Relaxed surfaces of Pd9Te4 (P21/c)

Miller indices refer to the conventional cell with roughly a = 7.5 Å, b = 13.9 Å, c = 8.8 Å, beta = 92.0°. A slab's termination, or an adsorbate's site, needn't be the most stable one. Unless it was free, the lattice is the bulk crystal's, which may come from another functional.

A (110) slab with CO added as an adsorbate (COPd72Te32), relaxed in RPBE with the first 52 atoms held:
106
Lattice="9.1146 0 0 0.2118 16.2231 0 0 0 27.4664" pbc="T T F"
Te 1.015 2.314 6.116
Pd 2.998 4.021 6.372
Te 5.76 10.836 6.351
Pd 3.416 1.154 6.479
Te 5.452 2.962 6.616
Te 3.235 6.74 6.751
Pd 8.248 11.6 7.015
Pd 6.045 13.47 6.981
Te 7.727 6.728 7.07
Pd 0.83 8.236 7.075
Pd 3.63 12.138 7.233
Pd 6.066 0.506 7.331
Pd 8.006 2.895 7.498
Pd 0.736 5.289 7.589
Te 3.655 14.802 7.559
Te 8.191 14.862 7.643
Pd 1.08 0.13 7.81
Pd 3.887 9.336 7.787
Te 1.476 10.733 7.797
Pd 7.196 9.173 7.954
Pd 1.258 13.418 8.206
Pd 5.417 7.068 8.527
Pd 1.564 2.77 8.782
Pd 3.77 4.77 8.908
Pd 3.673 0.883 9.247
Pd 2.295 7.233 9.161
Pd 5.679 2.806 9.283
Pd 7.728 12.852 9.375
Pd 5.755 14.959 9.399
Pd 7.891 0.81 9.522
Pd 8.304 6.62 9.868
Pd 3.018 11.565 10.032
Pd 5.718 10.412 10.124
Pd 8.229 3.67 10.191
Pd 2.963 14.621 10.306
Te 1.408 4.982 10.375
Te 5.965 5.291 10.54
Te 8.247 9.229 10.547
Te 1.39 0.854 10.752
Te 3.379 8.946 10.788
Te 5.637 0.811 11.121
Te 0.828 12.891 11.07
Te 5.385 12.938 11.095
Pd 3.361 2.989 11.183
Pd 5.993 7.9 11.436
Pd 3.672 6.174 11.527
Pd 7.575 14.538 11.618
Pd 1.129 7.476 11.778
Pd 7.681 11.533 11.947
Pd 8.166 1.119 12.339
Pd 6.203 3.258 12.255
Pd 1.408 10.494 12.321
Pd 7.942 5.721 12.648
Pd 1.15 15.013 12.644
Pd 3.205 12.91 12.704
Pd 5.027 10.402 12.917
Pd 1.68 4.749 13.096
Pd 1.77 1.708 13.239
Pd 8.101 8.787 13.244
Pd 3.217 8.308 13.587
Te 3.617 15.539 13.672
Te 3.965 3.52 13.849
Pd 5.947 13.029 13.798
Te 8.523 3.299 13.92
Te 5.662 7.104 14.031
Te 8.034 15.376 14.227
Te 0.961 7.052 14.408
Pd 0.945 12.577 14.545
Te 7.801 11.176 14.613
Te 3.239 11.019 14.749
Pd 6.521 1.687 14.76
Pd 6.345 4.661 14.956
Pd 1.419 16.003 15.334
Pd 3.712 1.405 15.354
Pd 3.377 5.854 15.351
Pd 6.167 9.257 15.43
Pd 0.84 9.623 15.383
Pd 3.497 13.601 15.519
Pd 5.643 15.364 15.473
Pd 1.514 3.167 15.624
Pd 7.679 13.413 16.075
Pd 3.464 9.005 16.553
Pd 5.177 11.622 16.656
Pd 8.029 2.765 16.884
Pd 5.432 6.887 16.986
Pd 1.454 7.043 17.099
Pd 8.223 16.038 17.063
Te 7.866 5.507 17.188
Pd 1.2 13.908 17.208
Te 5.648 1.318 17.394
Pd 8.009 10.975 17.497
Pd 3.415 15.888 17.46
Te 1.053 1.345 17.613
Pd 7.966 8.135 17.58
Pd 5.704 4.078 17.731
Pd 3.308 2.662 17.901
Pd 0.964 4.379 18.038
Te 3.423 5.355 18.131
Te 1.097 9.493 18.098
Te 5.676 9.392 18.17
Te 3.674 13.336 18.23
Pd 5.955 14.735 18.194
Te 8.204 13.451 18.726
Pd 5.91 11.974 19.39
C 5.793 11.797 21.311
O 5.713 11.718 22.46

A (110) slab with CO added as an adsorbate (COPd72Te32), relaxed in RPBE with the first 52 atoms held:
106
Lattice="9.1146 0 0 0.2118 16.2231 0 0 0 27.4664" pbc="T T F"
Te 1.015 2.314 6.116
Pd 2.998 4.021 6.372
Te 5.76 10.836 6.351
Pd 3.416 1.154 6.479
Te 5.452 2.962 6.616
Te 3.235 6.74 6.751
Pd 8.248 11.6 7.015
Pd 6.045 13.47 6.981
Te 7.727 6.728 7.07
Pd 0.83 8.236 7.075
Pd 3.63 12.138 7.233
Pd 6.066 0.506 7.331
Pd 8.006 2.895 7.498
Pd 0.736 5.289 7.589
Te 3.655 14.802 7.559
Te 8.191 14.862 7.643
Pd 1.08 0.13 7.81
Pd 3.887 9.336 7.787
Te 1.476 10.733 7.797
Pd 7.196 9.173 7.954
Pd 1.258 13.418 8.206
Pd 5.417 7.068 8.527
Pd 1.564 2.77 8.782
Pd 3.77 4.77 8.908
Pd 3.673 0.883 9.247
Pd 2.295 7.233 9.161
Pd 5.679 2.806 9.283
Pd 7.728 12.852 9.375
Pd 5.755 14.959 9.399
Pd 7.891 0.81 9.522
Pd 8.304 6.62 9.868
Pd 3.018 11.565 10.032
Pd 5.718 10.412 10.124
Pd 8.229 3.67 10.191
Pd 2.963 14.621 10.306
Te 1.408 4.982 10.375
Te 5.965 5.291 10.54
Te 8.247 9.229 10.547
Te 1.39 0.854 10.752
Te 3.379 8.946 10.788
Te 5.637 0.811 11.121
Te 0.828 12.891 11.07
Te 5.385 12.938 11.095
Pd 3.361 2.989 11.183
Pd 5.993 7.9 11.436
Pd 3.672 6.174 11.527
Pd 7.575 14.538 11.618
Pd 1.129 7.476 11.778
Pd 7.681 11.533 11.947
Pd 8.166 1.119 12.339
Pd 6.203 3.258 12.255
Pd 1.408 10.494 12.321
Pd 1.175 15.077 12.631
Pd 7.93 5.751 12.687
Pd 3.213 12.942 12.712
Pd 5.047 10.406 12.891
Pd 1.657 4.705 13.041
Pd 1.779 1.675 13.25
Pd 8.039 8.785 13.221
Pd 3.209 8.314 13.609
Te 3.659 15.525 13.706
Pd 5.96 13.022 13.818
Te 8.475 3.326 13.942
Te 3.897 3.413 13.868
Te 5.646 7.076 14.049
Te 8.027 15.334 14.24
Pd 0.767 12.686 14.252
Te 0.959 6.963 14.412
Te 3.166 11.009 14.649
Te 7.766 11.145 14.621
Pd 6.481 1.654 14.72
Pd 6.227 4.627 14.851
Pd 3.376 5.747 15.286
Pd 0.743 9.465 15.311
Pd 6.04 9.31 15.384
Pd 1.445 15.999 15.402
Pd 3.674 1.308 15.482
Pd 5.616 15.3 15.513
Pd 1.534 3.211 15.587
Pd 3.291 13.616 15.573
Pd 7.708 13.394 16.137
Pd 3.385 9.195 16.644
Pd 8.003 3.089 16.744
Pd 5.15 11.716 16.716
Pd 5.322 6.977 16.936
Pd 1.607 11.61 16.881
Pd 8.051 16.157 16.993
Pd 1.538 7.054 17.068
Te 5.729 1.621 17.289
Pd 7.967 8.031 17.327
Pd 5.591 4.267 17.542
Pd 7.934 10.865 17.477
Pd 0.979 14.259 17.526
Te 0.966 1.415 17.554
Pd 3.414 15.876 17.814
Pd 3.286 2.704 17.902
Pd 1.01 4.42 17.984
Te 5.714 9.403 18.115
Te 7.79 5.549 18.16
Te 1.002 9.392 18.238
Te 3.342 13.13 18.239
Pd 5.799 14.472 18.234
Te 3.39 5.465 18.287
Te 8.059 13.23 18.8
C 4.695 15.72 19.418
O 4.723 16.083 20.533
